Relaxed structures: MgRh3Zn2O8

One point defect at a time was put into MgRh3Zn2O8: Rh vacancy; Mg-on-Rh antisite. The perfect cell has 28 atoms. Its lattice was held, and the atoms relaxed.

MgRh3Zn2O8 (R-3m), relaxed in r2SCAN:
{"group": "R-3m", "cell": {"a": 6.055, "c": 14.328}, "sites": [["Mg", "3a", 0, 0, 0], ["O", "6c", 0, 0, 0.2412], ["O", "18h", 0.0244, 0.5122, 0.7554], ["Rh", "9d", 0, 0.5, 0.5], ["Zn", "6c", 0, 0, 0.3826]]}

MgRh3Zn2O8 (R-3m), relaxed in PBEsol:
{"group": "R-3m", "cell": {"a": 6.051, "c": 14.235}, "sites": [["Mg", "3a", 0, 0, 0], ["O", "6c", 0, 0, 0.2405], ["O", "18h", 0.0245, 0.5123, 0.756], ["Rh", "9d", 0, 0.5, 0.5], ["Zn", "6c", 0, 0, 0.3837]]}

A neutral Rh vacancy in MgRh3Zn2O8 (R-3m), 28-atom cell, relaxed in r2SCAN:
{"group": "C2/m", "cell": {"a": 10.488, "b": 6.055, "c": 10.171, "beta": 110.1}, "sites": [["Mg", "4i", 0.2416, 0.5, 0.7445], ["O", "4i", 0.1295, 0, 0.8879], ["O", "4i", 0.1381, 0, 0.3811], ["O", "4i", 0.1382, 0.5, 0.885], ["O", "4i", 0.1448, 0.5, 0.3895], ["O", "8j", 0.128, 0.2303, 0.1145], ["O", "8j", 0.1448, 0.2524, 0.6211], ["Rh", "2a", 0, 0, 0], ["Rh", "4e", 0.25, 0.25, 0], ["Rh", "4f", 0.25, 0.25, 0.5], ["Zn", "4i", 0.0592, 0, 0.6676], ["Zn", "4i", 0.0639, 0.5, 0.1842]]}

A neutral Rh vacancy in MgRh3Zn2O8 (R-3m), 28-atom cell, relaxed in PBEsol:
{"group": "C2/m", "cell": {"a": 10.48, "b": 6.051, "c": 10.113, "beta": 110.21}, "sites": [["Mg", "4i", 0.2404, 0.5, 0.7443], ["O", "4i", 0.1299, 0, 0.8893], ["O", "4i", 0.1381, 0.5, 0.8865], ["O", "4i", 0.1388, 0, 0.3822], ["O", "4i", 0.1459, 0.5, 0.3891], ["O", "8j", 0.1281, 0.2296, 0.1139], ["O", "8j", 0.1437, 0.2528, 0.6205], ["Rh", "2a", 0, 0, 0], ["Rh", "4e", 0.25, 0.25, 0], ["Rh", "4f", 0.25, 0.25, 0.5], ["Zn", "4i", 0.0587, 0, 0.6656], ["Zn", "4i", 0.0644, 0.5, 0.1831]]}

A neutral Mg-on-Rh antisite in MgRh3Zn2O8 (R-3m), 28-atom cell, relaxed in r2SCAN:
{"group": "C2/m", "cell": {"a": 10.488, "b": 6.055, "c": 10.171, "beta": 110.1}, "sites": [["Mg", "2d", 0, 0.5, 0.5], ["Mg", "4i", 0.248, 0.5, 0.748], ["O", "4i", 0.1297, 0, 0.8887], ["O", "4i", 0.1358, 0.5, 0.3871], ["O", "4i", 0.1386, 0, 0.3846], ["O", "4i", 0.1392, 0.5, 0.8855], ["O", "8j", 0.1277, 0.2307, 0.1147], ["O", "8j", 0.1324, 0.2676, 0.619], ["Rh", "2a", 0, 0, 0], ["Rh", "4e", 0.25, 0.25, 0], ["Rh", "4f", 0.25, 0.25, 0.5], ["Zn", "4i", 0.0625, 0.5, 0.1809], ["Zn", "4i", 0.064, 0, 0.6721]]}

A neutral Mg-on-Rh antisite in MgRh3Zn2O8 (R-3m), 28-atom cell, relaxed in PBEsol:
{"group": "C2/m", "cell": {"a": 10.48, "b": 6.051, "c": 10.113, "beta": 110.21}, "sites": [["Mg", "2d", 0, 0.5, 0.5], ["Mg", "4i", 0.2485, 0.5, 0.7484], ["O", "4i", 0.1302, 0, 0.8899], ["O", "4i", 0.1372, 0.5, 0.3871], ["O", "4i", 0.1387, 0, 0.3856], ["O", "4i", 0.1395, 0.5, 0.8864], ["O", "8j", 0.1274, 0.2306, 0.1138], ["O", "8j", 0.1326, 0.2674, 0.6191], ["Rh", "2a", 0, 0, 0], ["Rh", "4e", 0.25, 0.25, 0], ["Rh", "4f", 0.25, 0.25, 0.5], ["Zn", "4i", 0.0622, 0.5, 0.1794], ["Zn", "4i", 0.0639, 0, 0.6707]]}
